Relaxed structures: P-3m1 Co2AlSi2(0001) on Fm-3m Na2S(111)

4 cells of Co2AlSi2(0001) on 3 of Na2S(111), with [2-1-10] along [1-21]; the film is strained by +2.1% and +2.1% in the plane and −0.7% along its normal. The learned potential PET-MAD placed the film on the substrate, for up to three pairs of terminations. DFT then relaxed up to 6 Å on each side of the interface, with the rest of the substrate held and the rest of the film rigid, and the same atoms of each slab alone.

The interface (12 Al, 24 Co, 30 Na, 15 S and 24 Si atoms), relaxed in r2SCAN+rVV10:
105
Lattice="0 7.9313 0 -6.8687 -3.9656 0 0 0 44.8" pbc="T T F"
Na -6.864 1.322 6.73
Na -2.284 1.322 6.73
Na -4.574 5.288 6.73
S -6.861 -1.32 7.583
S -4.571 2.645 7.583
S -2.282 6.611 7.583
Na -6.858 -3.96 8.56
Na -4.568 0.006 8.56
Na -2.278 3.972 8.56
Na -2.296 -1.325 10.412
Na -4.585 2.64 10.412
Na -0.006 2.64 10.412
S -4.579 0 11.344
S 0 0 11.344
S -2.29 3.966 11.344
Na -4.579 -2.644 12.279
Na -2.29 1.322 12.279
Na 0 5.287 12.279
Na -4.579 0 14.148
Na 0 0 14.148
Na -2.29 3.966 14.148
S -4.579 -2.644 15.083
S -2.29 1.322 15.083
S 0 5.287 15.083
Na -2.29 -1.322 16.017
Na -4.579 2.644 16.017
Na 0 2.644 16.017
Na -4.579 -2.644 17.887
Na -2.29 1.322 17.887
Na 0 5.287 17.887
S -4.585 2.639 18.823
S -0.001 2.647 18.822
S -2.283 6.608 18.823
Na -6.865 -3.958 19.765
Na -4.576 -0.008 19.761
Na -2.296 3.964 19.761
Na -2.325 -1.301 21.643
Na -0.01 2.604 21.648
Na -4.541 2.653 21.644
S -6.868 -3.93 22.584
S -4.557 -0.027 22.568
S -2.321 3.948 22.563
Na -0.004 5.29 23.223
Na -2.3 1.312 23.642
Na -4.574 5.277 23.578
Si -6.857 -2.728 25.966
Si -3.456 -0.727 25.973
Si -3.426 3.261 25.973
Si -0.003 5.215 26.056
Co -4.58 1.256 26.747
Co -1.146 3.22 26.746
Co -4.584 5.215 26.729
Co -1.16 7.197 26.744
Al -5.723 -0.729 27.411
Al -2.292 1.254 27.412
Al -5.726 3.241 27.407
Al -2.292 5.22 27.413
Co -6.863 -2.704 28.249
Co -3.433 -0.717 28.251
Co -6.862 1.267 28.279
Co -3.428 3.252 28.25
Si -4.577 1.256 29.057
Si -1.147 3.231 29.056
Si -4.583 5.218 29.052
Si -1.151 7.203 29.056
Si -3.439 -0.734 30.474
Si -0.001 1.25 30.473
Si -3.439 3.234 30.473
Si -0.004 5.216 30.486
Co -4.581 1.253 31.321
Co -1.147 3.236 31.321
Co -4.581 5.219 31.321
Co -1.147 7.202 31.321
Al -5.726 -0.729 32.047
Al -2.291 1.254 32.047
Al -5.726 3.236 32.047
Al -2.291 5.219 32.047
Co -3.436 -0.729 32.773
Co -0.001 1.254 32.773
Co -3.436 3.236 32.773
Co -0.001 5.219 32.773
Si -4.583 1.256 33.605
Si -1.148 3.239 33.605
Si -4.583 5.222 33.605
Si -1.148 7.205 33.605
Si -3.438 -0.721 35.041
Si -0.004 1.261 35.041
Si -3.438 3.244 35.041
Si -0.004 5.227 35.041
Co -4.581 1.261 35.824
Co -1.147 3.244 35.824
Co -4.581 5.227 35.824
Co -1.147 7.209 35.824
Al -5.727 -0.721 36.696
Al -2.292 1.262 36.696
Al -5.727 3.245 36.696
Al -2.292 5.227 36.696
Co -3.435 -0.722 37.339
Co -0.001 1.261 37.339
Co -3.435 3.244 37.339
Co -0.001 5.227 37.339
Si -4.583 1.26 38.08
Si -1.149 3.243 38.08
Si -4.583 5.226 38.08
Si -1.149 7.209 38.08

The strained slab of P-3m1 Co2AlSi2(0001) alone (12 Al, 24 Co and 24 Si atoms), relaxed in r2SCAN+rVV10:
60
Lattice="0 7.9313 0 -6.8687 -3.9656 0 0 0 25.6" pbc="T T F"
Si -6.867 -2.706 6.745
Si -3.433 -0.724 6.745
Si -6.867 1.259 6.745
Si -3.433 3.242 6.745
Co -4.585 1.248 7.492
Co -1.151 3.231 7.492
Co -4.585 5.214 7.492
Co -1.151 7.197 7.492
Al -5.725 -0.727 8.157
Al -2.291 1.256 8.157
Al -5.725 3.239 8.157
Al -2.291 5.221 8.157
Co -6.864 -2.699 9.009
Co -3.429 -0.716 9.009
Co -6.864 1.267 9.009
Co -3.429 3.25 9.009
Si -4.582 1.254 9.807
Si -1.147 3.237 9.807
Si -4.582 5.22 9.807
Si -1.147 7.203 9.807
Si -3.439 -0.732 11.227
Si -0.005 1.251 11.227
Si -3.439 3.234 11.227
Si -0.005 5.217 11.227
Co -4.583 1.254 12.074
Co -1.148 3.237 12.074
Co -4.583 5.22 12.074
Co -1.148 7.203 12.074
Al -5.728 -0.728 12.799
Al -2.293 1.255 12.799
Al -5.728 3.238 12.799
Al -2.293 5.22 12.799
Co -3.438 -0.728 13.526
Co -0.003 1.255 13.526
Co -3.438 3.237 13.526
Co -0.003 5.22 13.526
Si -4.585 1.257 14.358
Si -1.15 3.24 14.358
Si -4.585 5.223 14.358
Si -1.15 7.206 14.358
Si -3.44 -0.72 15.793
Si -0.005 1.263 15.793
Si -3.44 3.245 15.793
Si -0.005 5.228 15.793
Co -4.583 1.262 16.576
Co -1.148 3.245 16.576
Co -4.583 5.228 16.576
Co -1.148 7.211 16.576
Al -5.729 -0.72 17.448
Al -2.294 1.263 17.448
Al -5.729 3.246 17.448
Al -2.294 5.229 17.448
Co -3.437 -0.721 18.091
Co -0.003 1.262 18.091
Co -3.437 3.245 18.091
Co -0.003 5.228 18.091
Si -4.585 1.261 18.832
Si -1.151 3.244 18.832
Si -4.585 5.227 18.832
Si -1.151 7.21 18.832
